Relaxed structures: Mg0.125Zn0.875O/Cd0.25Zn0.75O on Mg0.1875Zn0.8125O(0001)

Each layer is strained to the substrate's lattice, and an alloy is one quasirandom cell.

Bulk Cd0.25Zn0.75O, strained in its (0001) plane (4 Cd, 16 O and 12 Zn atoms), relaxed in r2SCAN+rVV10:
32
Lattice="6.458 0 0 -3.229 5.5928 0 0 0 11.032" pbc="T T T"
O -0.031 3.846 0.544
O 1.707 0.879 0.564
O 4.735 0.901 0.644
O 3.223 3.711 0.735
Zn -1.614 4.678 1.332
Zn 1.582 4.663 1.311
Zn 3.2 1.841 1.396
Cd 0.018 1.888 1.452
O 1.678 4.722 3.277
O -1.685 4.751 3.277
O 3.204 1.85 3.389
O 0.017 1.8 3.579
Zn 3.235 3.752 3.965
Zn 4.823 0.924 4.077
Zn 1.626 0.908 4.172
Cd -0.015 3.823 4.315
O 3.394 3.8 5.916
O 4.958 0.966 6.021
O 1.546 0.855 6.145
O -0.056 3.671 6.461
Zn 0.011 1.795 6.939
Cd 3.263 1.903 6.95
Zn -1.644 4.665 6.959
Cd 1.765 4.669 7.049
O -0.03 1.819 8.944
O -1.681 4.639 8.938
O 3.214 1.873 9.109
O 1.621 4.641 9.192
Zn -0.057 3.7 9.617
Zn 1.587 0.903 9.657
Zn 4.827 0.938 9.742
Zn 3.243 3.712 9.813

A superlattice of the two layers (6 Cd, 4 Mg, 48 O and 38 Zn atoms), relaxed in r2SCAN:
96
Lattice="6.458 0 0 -3.229 5.5928 0 0 0 32.1537" pbc="T T T"
O 3.205 3.701 0.515
O 1.596 0.888 0.598
O 4.81 0.888 0.586
O -0.025 3.686 0.857
Zn 3.205 1.839 1.236
Mg -0.027 1.783 1.251
Zn -1.684 4.639 1.302
Zn 1.634 4.641 1.297
O -0.019 1.826 3.209
O 3.211 1.842 3.209
O -1.641 4.633 3.261
O 1.607 4.632 3.256
Mg -0.017 3.689 3.826
Zn 1.587 0.912 3.882
Zn 4.834 0.909 3.882
Zn 3.211 3.699 3.905
O 1.606 0.912 5.848
O 4.837 0.912 5.847
O -0.007 3.702 5.794
O 3.221 3.704 5.864
Zn 3.222 1.837 6.495
Zn -0.008 1.856 6.493
Zn -1.605 4.632 6.483
Zn 1.59 4.633 6.483
O -1.598 4.645 8.449
O 1.615 4.644 8.448
O 3.236 1.847 8.458
O 0.007 1.856 8.459
Zn 1.622 0.913 9.097
Zn 4.85 0.912 9.096
Zn 0.01 3.718 9.123
Zn 3.238 3.718 9.081
O 3.247 3.739 11.042
O 1.616 0.945 11.062
O 4.874 0.942 11.061
O 0.019 3.719 11.087
Mg 0.015 1.863 11.709
Zn 3.248 1.869 11.676
Zn -1.6 4.673 11.701
Zn 1.639 4.671 11.705
O 3.247 1.902 13.639
O 0.013 1.909 13.666
O -1.601 4.673 13.664
O 1.635 4.677 13.667
Zn 1.632 0.956 14.275
Zn 4.856 0.958 14.294
Mg 0.017 3.77 14.291
Zn 3.246 3.753 14.333
O 1.748 0.918 16.221
O 4.758 0.919 16.245
O 0.021 3.887 16.225
O 3.249 3.745 16.32
Zn -1.594 4.705 16.938
Zn 3.246 1.886 17
Zn 1.633 4.698 16.951
Cd 0.032 1.907 17.061
O -1.673 4.778 18.898
O 1.714 4.757 18.919
O 3.233 1.879 19.012
O 0.038 1.836 19.202
Zn 3.261 3.772 19.587
Zn 4.849 0.961 19.695
Zn 1.647 0.94 19.765
Cd 0.004 3.86 19.916
O 3.404 3.808 21.547
O 4.967 0.979 21.649
O 1.549 0.867 21.757
O -0.047 3.687 22.078
Zn 0.02 1.813 22.544
Cd 3.263 1.907 22.557
Zn -1.631 4.681 22.564
Cd 1.772 4.68 22.66
O -0.034 1.828 24.567
O -1.679 4.646 24.56
O 3.204 1.872 24.729
O 1.609 4.646 24.816
Zn -0.063 3.703 25.238
Zn 1.578 0.907 25.27
Zn 4.824 0.945 25.342
Zn 3.238 3.716 25.398
O 1.678 0.879 27.225
O -0.053 3.838 27.218
O 4.717 0.901 27.286
O 3.205 3.705 27.364
Zn 1.577 4.661 27.928
Zn 3.184 1.844 28.018
Zn -1.65 4.673 27.967
Cd -0.013 1.876 28.119
O -1.756 4.744 29.93
O 1.688 4.735 29.907
O 3.193 1.857 30.025
O -0.03 1.779 30.269
Zn 3.193 3.734 30.666
Zn 1.624 0.914 30.777
Zn 4.772 0.907 30.757
Cd -0.03 3.846 30.857

A superlattice of the two layers (7 Cd, 3 Mg, 48 O and 38 Zn atoms), relaxed in r2SCAN:
96
Lattice="6.458 0 0 -3.229 5.5928 0 0 0 32.1537" pbc="T T T"
O -0.035 1.802 0.575
O -1.665 4.617 0.6
O 3.204 1.825 0.787
O 1.587 4.614 0.834
Mg -0.06 3.661 1.242
Zn 1.552 0.875 1.303
Zn 4.85 0.904 1.367
Zn 3.228 3.702 1.387
O -0.052 3.675 3.213
O 1.57 0.891 3.268
O 4.821 0.902 3.322
O 3.207 3.698 3.334
Zn -0.024 1.844 3.946
Zn 3.186 1.821 3.918
Zn -1.622 4.624 3.936
Zn 1.551 4.609 3.9
O -0.018 1.846 5.903
O 3.201 1.838 5.881
O -1.63 4.637 5.891
O 1.58 4.631 5.868
Zn 1.598 0.905 6.536
Zn 4.815 0.9 6.51
Zn -0.021 3.712 6.549
Zn 3.2 3.708 6.507
O 1.588 0.923 8.493
O 4.84 0.922 8.473
O -0.015 3.703 8.507
O 3.211 3.72 8.471
Mg -0.018 1.844 9.11
Zn 3.218 1.845 9.102
Zn -1.632 4.65 9.125
Zn 1.599 4.657 9.125
O -0.005 1.892 11.056
O 3.234 1.879 11.062
O -1.605 4.665 11.086
O 1.604 4.669 11.087
Zn 4.852 0.949 11.715
Zn 1.606 0.952 11.692
Mg 0.001 3.736 11.709
Zn 3.228 3.744 11.715
O 1.641 0.959 13.649
O 4.849 0.957 13.676
O 0.016 3.747 13.657
O 3.242 3.731 13.678
Zn 0.025 1.882 14.297
Zn 3.237 1.875 14.35
Zn -1.596 4.687 14.284
Zn 1.625 4.678 14.305
O 0.044 1.795 16.236
O -1.664 4.754 16.224
O 3.238 1.868 16.333
O 1.712 4.722 16.254
Zn 4.887 0.957 16.915
Zn 3.269 3.755 16.896
Zn 1.617 0.945 16.997
Cd 0.001 3.748 17.149
O 3.424 3.82 18.838
O 5.028 1.034 18.859
O 1.552 0.9 18.984
O -0.023 3.715 19.313
Zn 0.053 1.851 19.811
Cd 3.294 1.896 19.777
Zn -1.604 4.715 19.797
Cd 1.783 4.734 19.874
O -0.009 1.852 21.809
O -1.653 4.669 21.782
O 3.236 1.894 21.946
O 1.644 4.674 22.029
Zn -0.029 3.737 22.444
Zn 1.611 0.927 22.479
Zn 4.846 0.964 22.574
Zn 3.263 3.738 22.618
O 1.716 0.896 24.423
O -0.022 3.874 24.408
O 4.744 0.92 24.512
O 3.23 3.728 24.584
Zn 1.596 4.68 25.15
Zn 3.206 1.862 25.23
Zn -1.613 4.695 25.167
Cd 0.03 1.913 25.285
O 1.68 4.727 27.124
O -1.69 4.757 27.116
O 3.203 1.861 27.228
O 0.017 1.814 27.419
Zn 3.235 3.755 27.791
Zn 4.821 0.936 27.885
Zn 1.627 0.917 27.98
Cd -0.021 3.835 28.139
O 4.946 0.967 29.834
O 3.404 3.781 29.75
O 1.544 0.846 29.959
O -0.054 3.671 30.297
Zn 0.008 1.787 30.723
Cd 3.253 1.885 30.77
Zn -1.642 4.667 30.771
Cd 1.772 4.671 30.838
